Relaxed structures from a DFT study of Ir(CO)3 adsorbed on Si-terminated IrSi(011) (axes b < a < c)

They can include metastable forms and reference structures, such as a clean host or a free molecule. Learned potentials proposed many of the starting structures, and made any amorphous part.

A slab (C3Ir49O3Si48), relaxed in rev-vdW-DF2 with the first 48 atoms held:
103
Lattice="13.176 0 0 -5.5698 11.9409 0 0 0 25" pbc="T T F"
Si 6.923 2.416 6
Si -0.296 2.818 6
Si 2.237 5.401 6
Si 8.194 5.803 6
Si -2.449 8.386 6
Si 3.507 8.788 6
Si 6.04 11.371 6
Si -1.179 11.774 6
Ir 0.398 0.6 6.788
Ir 4.62 2.107 6.788
Ir 8.888 3.585 6.788
Ir -0.066 5.092 6.788
Ir 4.201 6.571 6.788
Ir 8.423 8.078 6.788
Ir -0.485 9.556 6.788
Ir 3.737 11.063 6.788
Ir 6.696 0.194 7.05
Ir 10.963 1.672 7.05
Ir 2.009 3.179 7.05
Ir 6.277 4.657 7.05
Ir -2.677 6.164 7.05
Ir 1.59 7.643 7.05
Ir 5.812 9.15 7.05
Ir -3.096 10.628 7.05
Si 2.703 0.961 7.837
Si 8.66 1.364 7.837
Si 11.193 3.947 7.837
Si 3.973 4.349 7.837
Si 6.506 6.932 7.837
Si -0.713 7.334 7.837
Si 1.82 9.917 7.837
Si 7.777 10.319 7.837
Si 12.434 0.724 8.916
Si 5.215 1.126 8.916
Si 7.747 3.709 8.916
Si 0.528 4.111 8.916
Si 3.061 6.694 8.916
Si 9.018 7.096 8.916
Si -1.625 9.68 8.916
Si 4.331 10.082 8.916
Ir 10.131 0.415 9.704
Ir 1.222 1.894 9.704
Ir 5.444 3.401 9.704
Ir 9.712 4.879 9.704
Ir 0.758 6.386 9.704
Ir 5.025 7.864 9.704
Ir -3.929 9.371 9.704
Ir 0.339 10.849 9.704
Ir 7.518 1.504 9.909
Ir -1.376 2.973 9.917
Ir 2.855 4.518 9.944
Ir 7.112 5.958 9.904
Ir -1.853 7.466 9.903
Ir 6.645 10.458 9.921
Ir -2.263 11.927 9.915
Ir 2.415 8.952 10.035
Si 3.511 2.272 10.729
Si 9.501 2.651 10.721
Si -1.174 5.258 10.712
Si 4.84 5.632 10.732
Si 7.337 8.235 10.724
Si 0.108 8.612 10.742
Si 2.622 11.254 10.735
Si -4.547 11.599 10.74
Si 3.842 8.035 11.817
Si 0.094 2.102 11.876
Si 6.103 2.448 11.872
Si 8.566 5.089 11.862
Si 1.405 5.506 11.886
Si -3.233 8.459 11.873
Si -0.8 11.065 11.861
Si 5.237 11.405 11.864
Ir -2.563 6.225 12.547
Ir 5.928 9.175 12.511
Ir 6.849 0.237 12.58
Ir 10.95 1.803 12.568
Ir 2.139 3.244 12.561
Ir 6.255 4.786 12.562
Ir -3.095 10.772 12.594
Ir 4.173 1.304 12.78
Ir 8.345 2.862 12.77
Ir -0.529 4.292 12.76
Ir 3.634 5.81 12.784
Ir 8.001 7.274 12.774
Ir -0.985 8.813 12.819
Ir 7.472 11.802 12.783
Ir 3.287 10.209 12.922
Ir 1.614 7.722 13.077
Si 9.057 0.662 13.367
Si 1.837 1.034 13.414
Si 4.393 3.577 13.436
Si 10.321 4.008 13.395
Si -0.393 6.542 13.438
Si 8.183 9.556 13.405
Si 5.765 6.913 13.464
Si 0.89 10.052 13.479
Ir 4.037 8.085 14.58
C 3.977 10.103 14.881
C 2.147 7.356 15.004
O 4.226 10.897 15.725
O 1.614 6.902 15.961
C 4.74 7.66 16.256
O 5.163 7.422 17.302

A slab (C3Ir49O3Si48), relaxed in rev-vdW-DF2 with the first 48 atoms held:
103
Lattice="13.176 0 0 -5.5698 11.9409 0 0 0 25" pbc="T T F"
Si 6.923 2.416 6
Si -0.296 2.818 6
Si 2.237 5.401 6
Si 8.194 5.803 6
Si -2.449 8.386 6
Si 3.507 8.788 6
Si 6.04 11.371 6
Si -1.179 11.774 6
Ir 0.398 0.6 6.788
Ir 4.62 2.107 6.788
Ir 8.888 3.585 6.788
Ir -0.066 5.092 6.788
Ir 4.201 6.571 6.788
Ir 8.423 8.078 6.788
Ir -0.485 9.556 6.788
Ir 3.737 11.063 6.788
Ir 6.696 0.194 7.05
Ir 10.963 1.672 7.05
Ir 2.009 3.179 7.05
Ir 6.277 4.657 7.05
Ir -2.677 6.164 7.05
Ir 1.59 7.643 7.05
Ir 5.812 9.15 7.05
Ir -3.096 10.628 7.05
Si 2.703 0.961 7.837
Si 8.66 1.364 7.837
Si 11.193 3.947 7.837
Si 3.973 4.349 7.837
Si 6.506 6.932 7.837
Si -0.713 7.334 7.837
Si 1.82 9.917 7.837
Si 7.777 10.319 7.837
Si 12.434 0.724 8.916
Si 5.215 1.126 8.916
Si 7.747 3.709 8.916
Si 0.528 4.111 8.916
Si 3.061 6.694 8.916
Si 9.018 7.096 8.916
Si -1.625 9.68 8.916
Si 4.331 10.082 8.916
Ir 10.131 0.415 9.704
Ir 1.222 1.894 9.704
Ir 5.444 3.401 9.704
Ir 9.712 4.879 9.704
Ir 0.758 6.386 9.704
Ir 5.025 7.864 9.704
Ir -3.929 9.371 9.704
Ir 0.339 10.849 9.704
Ir 7.517 1.52 9.913
Ir -1.382 2.966 9.922
Ir 2.856 4.514 9.928
Ir 7.103 5.95 9.915
Ir -1.854 7.464 9.902
Ir 6.644 10.459 9.907
Ir -2.262 11.928 9.913
Ir 2.413 8.939 10.014
Si 3.514 2.275 10.728
Si -1.17 5.257 10.705
Si 7.344 8.227 10.707
Si 0.111 8.607 10.73
Si 2.604 11.281 10.672
Si -4.553 11.601 10.729
Si 9.507 2.638 10.758
Si 4.83 5.603 10.784
Si 3.825 7.961 11.793
Si 5.204 11.418 11.838
Si 0.083 2.101 11.879
Si 6.115 2.462 11.891
Si 8.55 5.056 11.887
Si 1.429 5.523 11.908
Si -3.242 8.438 11.872
Si -0.796 11.069 11.86
Ir 5.92 9.177 12.439
Ir -2.57 6.204 12.535
Ir 6.864 0.231 12.589
Ir 10.94 1.771 12.609
Ir 2.149 3.262 12.56
Ir 6.247 4.8 12.629
Ir -3.101 10.765 12.564
Ir -0.529 4.285 12.745
Ir 3.235 10.119 12.676
Ir 4.17 1.306 12.781
Ir 8.348 2.822 12.812
Ir 7.985 7.265 12.768
Ir -0.99 8.798 12.793
Ir 7.462 11.795 12.777
Ir 3.643 5.858 12.903
Ir 1.596 7.723 13.21
Si 1.835 1.024 13.393
Si 10.325 3.982 13.402
Si 8.169 9.55 13.37
Si 9.062 0.588 13.55
Si 4.389 3.574 13.457
Si -0.399 6.526 13.459
Si 5.748 6.975 13.511
Si 0.867 10.053 13.475
C 3.842 10.326 14.538
Ir 4.076 8.331 14.619
C 2.212 7.521 15.124
O 3.946 11.462 15.098
O 1.742 7.105 16.128
C 4.845 8.072 16.294
O 5.314 7.947 17.341

A slab (C3Ir49O3Si48), relaxed in rev-vdW-DF2 with the first 48 atoms held:
103
Lattice="13.176 0 0 -5.5698 11.9409 0 0 0 25" pbc="T T F"
Si 6.923 2.416 6
Si -0.296 2.818 6
Si 2.237 5.401 6
Si 8.194 5.803 6
Si -2.449 8.386 6
Si 3.507 8.788 6
Si 6.04 11.371 6
Si -1.179 11.774 6
Ir 0.398 0.6 6.788
Ir 4.62 2.107 6.788
Ir 8.888 3.585 6.788
Ir -0.066 5.092 6.788
Ir 4.201 6.571 6.788
Ir 8.423 8.078 6.788
Ir -0.485 9.556 6.788
Ir 3.737 11.063 6.788
Ir 6.696 0.194 7.05
Ir 10.963 1.672 7.05
Ir 2.009 3.179 7.05
Ir 6.277 4.657 7.05
Ir -2.677 6.164 7.05
Ir 1.59 7.643 7.05
Ir 5.812 9.15 7.05
Ir -3.096 10.628 7.05
Si 2.703 0.961 7.837
Si 8.66 1.364 7.837
Si 11.193 3.947 7.837
Si 3.973 4.349 7.837
Si 6.506 6.932 7.837
Si -0.713 7.334 7.837
Si 1.82 9.917 7.837
Si 7.777 10.319 7.837
Si 12.434 0.724 8.916
Si 5.215 1.126 8.916
Si 7.747 3.709 8.916
Si 0.528 4.111 8.916
Si 3.061 6.694 8.916
Si 9.018 7.096 8.916
Si -1.625 9.68 8.916
Si 4.331 10.082 8.916
Ir 10.131 0.415 9.704
Ir 1.222 1.894 9.704
Ir 5.444 3.401 9.704
Ir 9.712 4.879 9.704
Ir 0.758 6.386 9.704
Ir 5.025 7.864 9.704
Ir -3.929 9.371 9.704
Ir 0.339 10.849 9.704
Ir 7.519 1.525 9.908
Ir -1.381 2.982 9.939
Ir 7.122 5.964 9.914
Ir -1.856 7.459 9.925
Ir 6.642 10.456 9.938
Ir -2.265 11.925 9.908
Ir 2.86 4.518 9.962
Ir 2.431 8.967 9.974
Si 3.516 2.269 10.726
Si 4.872 5.606 10.741
Si 0.103 8.623 10.717
Si 2.607 11.287 10.659
Si -4.557 11.608 10.731
Si 9.511 2.646 10.771
Si -1.211 5.262 10.792
Si 7.33 8.233 10.755
Si 3.912 7.971 11.75
Si 0.055 2.115 11.896
Si 6.119 2.472 11.89
Si 8.601 5.093 11.912
Si 1.365 5.43 11.864
Si -3.257 8.404 11.904
Si -0.823 11.06 11.851
Si 5.2 11.42 11.861
Ir 6.852 0.234 12.546
Ir 10.933 1.777 12.648
Ir 2.131 3.218 12.568
Ir 6.265 4.804 12.621
Ir 1.62 7.725 12.612
Ir 5.887 9.172 12.567
Ir -3.116 10.752 12.552
Ir -2.551 6.216 12.693
Ir 3.221 10.117 12.676
Ir 4.175 1.305 12.774
Ir 8.349 2.83 12.816
Ir -0.514 4.307 12.841
Ir 3.629 5.799 12.771
Ir 7.955 7.276 12.82
Ir -1.001 8.772 12.794
Ir 7.451 11.788 12.774
Si 1.826 1.007 13.397
Si 4.389 3.577 13.44
Si 8.168 9.556 13.408
Si 0.84 10.056 13.42
Si 9.04 0.571 13.542
Si 10.318 3.987 13.459
Si 5.66 6.954 13.535
Si -0.297 6.573 13.624
C 1.861 7.382 14.541
Ir 3.756 8.169 14.604
C 3.687 10.229 14.582
O 0.954 6.827 15.22
O 3.816 11.325 15.182
C 4.274 7.748 16.332
O 4.59 7.514 17.418

A slab (C3Ir49O3Si48), relaxed in rev-vdW-DF2 with the first 48 atoms held:
103
Lattice="13.176 0 0 -5.5698 11.9409 0 0 0 25" pbc="T T F"
Si 6.923 2.416 6
Si -0.296 2.818 6
Si 2.237 5.401 6
Si 8.194 5.803 6
Si -2.449 8.386 6
Si 3.507 8.788 6
Si 6.04 11.371 6
Si -1.179 11.774 6
Ir 0.398 0.6 6.788
Ir 4.62 2.107 6.788
Ir 8.888 3.585 6.788
Ir -0.066 5.092 6.788
Ir 4.201 6.571 6.788
Ir 8.423 8.078 6.788
Ir -0.485 9.556 6.788
Ir 3.737 11.063 6.788
Ir 6.696 0.194 7.05
Ir 10.963 1.672 7.05
Ir 2.009 3.179 7.05
Ir 6.277 4.657 7.05
Ir -2.677 6.164 7.05
Ir 1.59 7.643 7.05
Ir 5.812 9.15 7.05
Ir -3.096 10.628 7.05
Si 2.703 0.961 7.837
Si 8.66 1.364 7.837
Si 11.193 3.947 7.837
Si 3.973 4.349 7.837
Si 6.506 6.932 7.837
Si -0.713 7.334 7.837
Si 1.82 9.917 7.837
Si 7.777 10.319 7.837
Si 12.434 0.724 8.916
Si 5.215 1.126 8.916
Si 7.747 3.709 8.916
Si 0.528 4.111 8.916
Si 3.061 6.694 8.916
Si 9.018 7.096 8.916
Si -1.625 9.68 8.916
Si 4.331 10.082 8.916
Ir 10.131 0.415 9.704
Ir 1.222 1.894 9.704
Ir 5.444 3.401 9.704
Ir 9.712 4.879 9.704
Ir 0.758 6.386 9.704
Ir 5.025 7.864 9.704
Ir -3.929 9.371 9.704
Ir 0.339 10.849 9.704
Ir 7.522 1.511 9.902
Ir 2.848 4.494 9.924
Ir 7.113 5.955 9.928
Ir -1.855 7.468 9.911
Ir 6.649 10.462 9.934
Ir -2.267 11.929 9.914
Ir 11.785 2.962 9.99
Ir 2.443 8.97 9.954
Si 3.528 2.273 10.739
Si 9.488 2.652 10.745
Si -1.18 5.269 10.734
Si 7.33 8.23 10.72
Si 0.132 8.618 10.724
Si 2.616 11.27 10.694
Si 4.851 5.608 10.778
Si -4.568 11.614 10.776
Si 5.274 11.51 11.784
Si 0.121 2.109 11.891
Si 6.187 2.523 11.892
Si 8.598 5.098 11.905
Si 1.46 5.447 11.886
Si 3.934 8.022 11.851
Si -3.253 8.438 11.869
Si -0.785 11.066 11.87
Ir 6.833 0.257 12.557
Ir 2.186 3.255 12.589
Ir -2.543 6.238 12.59
Ir 1.592 7.764 12.568
Ir 5.91 9.288 12.582
Ir -3.093 10.789 12.56
Ir 6.327 4.812 12.689
Ir 3.267 10.205 12.671
Ir 4.229 1.327 12.786
Ir 8.461 2.812 12.846
Ir -0.517 4.28 12.758
Ir 3.722 5.855 12.828
Ir 7.937 7.31 12.807
Ir -1.008 8.823 12.771
Ir 11.076 1.686 13.015
Ir 7.566 11.819 13.092
Si 1.96 1.056 13.434
Si 4.441 3.599 13.436
Si -0.277 6.57 13.4
Si 0.97 9.977 13.402
Si 10.359 4.037 13.471
Si 8.293 9.532 13.466
Si 8.939 0.56 13.567
Si 5.67 7.006 13.621
C 5.383 9.235 14.493
Ir 5.162 11.219 14.576
C 12.129 0.981 14.68
O 5.29 8.133 15.129
O -0.579 1.541 15.624
C 4.708 11.413 16.365
O 4.425 11.525 17.479

A slab (C3Ir49O3Si48), relaxed in rev-vdW-DF2 with the first 48 atoms held:
103
Lattice="13.176 0 0 -5.5698 11.9409 0 0 0 25" pbc="T T F"
Si 6.923 2.416 6
Si -0.296 2.818 6
Si 2.237 5.401 6
Si 8.194 5.803 6
Si -2.449 8.386 6
Si 3.507 8.788 6
Si 6.04 11.371 6
Si -1.179 11.774 6
Ir 0.398 0.6 6.788
Ir 4.62 2.107 6.788
Ir 8.888 3.585 6.788
Ir -0.066 5.092 6.788
Ir 4.201 6.571 6.788
Ir 8.423 8.078 6.788
Ir -0.485 9.556 6.788
Ir 3.737 11.063 6.788
Ir 6.696 0.194 7.05
Ir 10.963 1.672 7.05
Ir 2.009 3.179 7.05
Ir 6.277 4.657 7.05
Ir -2.677 6.164 7.05
Ir 1.59 7.643 7.05
Ir 5.812 9.15 7.05
Ir -3.096 10.628 7.05
Si 2.703 0.961 7.837
Si 8.66 1.364 7.837
Si 11.193 3.947 7.837
Si 3.973 4.349 7.837
Si 6.506 6.932 7.837
Si -0.713 7.334 7.837
Si 1.82 9.917 7.837
Si 7.777 10.319 7.837
Si 12.434 0.724 8.916
Si 5.215 1.126 8.916
Si 7.747 3.709 8.916
Si 0.528 4.111 8.916
Si 3.061 6.694 8.916
Si 9.018 7.096 8.916
Si -1.625 9.68 8.916
Si 4.331 10.082 8.916
Ir 10.131 0.415 9.704
Ir 1.222 1.894 9.704
Ir 5.444 3.401 9.704
Ir 9.712 4.879 9.704
Ir 0.758 6.386 9.704
Ir 5.025 7.864 9.704
Ir -3.929 9.371 9.704
Ir 0.339 10.849 9.704
Ir 7.519 1.494 9.902
Ir 2.84 4.489 9.907
Ir 7.111 5.957 9.913
Ir -1.856 7.491 9.913
Ir 2.421 8.937 9.922
Ir 6.659 10.485 9.929
Ir -2.269 11.921 9.915
Ir 11.786 2.969 10.014
Si 3.542 2.257 10.707
Si 9.484 2.637 10.73
Si -1.199 5.311 10.673
Si 4.82 5.631 10.729
Si 7.318 8.246 10.729
Si 2.634 11.227 10.706
Si 0.134 8.608 10.758
Si -4.542 11.575 10.784
Si 0.022 1.991 11.793
Si 1.402 5.449 11.838
Si 6.132 2.468 11.873
Si 8.578 5.099 11.86
Si 3.887 8.072 11.879
Si -3.257 8.433 11.891
Si -0.822 11.028 11.887
Si 5.233 11.495 11.908
Ir 2.118 3.208 12.44
Ir 6.804 0.235 12.536
Ir 6.273 4.795 12.565
Ir -2.508 6.202 12.59
Ir 1.568 7.742 12.61
Ir 5.952 9.233 12.56
Ir -3.125 10.771 12.629
Ir -0.568 4.148 12.677
Ir 3.275 10.257 12.746
Ir 4.183 1.295 12.769
Ir 8.384 2.829 12.793
Ir 3.659 5.826 12.777
Ir 7.974 7.277 12.781
Ir -1.024 8.794 12.812
Ir 7.447 11.829 12.902
Ir 10.97 1.754 13.211
Si 4.367 3.581 13.371
Si 5.638 6.996 13.393
Si 0.953 9.953 13.403
Si 8.975 0.557 13.459
Si 1.946 1.004 13.511
Si 10.24 4.083 13.476
Si -0.31 6.559 13.549
Si 8.193 9.545 13.457
C 0.041 4.355 14.539
Ir 0.274 2.36 14.619
C 11.584 1.556 15.126
O 0.145 5.49 15.1
O 11.112 1.147 16.131
C 1.043 2.102 16.295
O 1.509 1.976 17.343
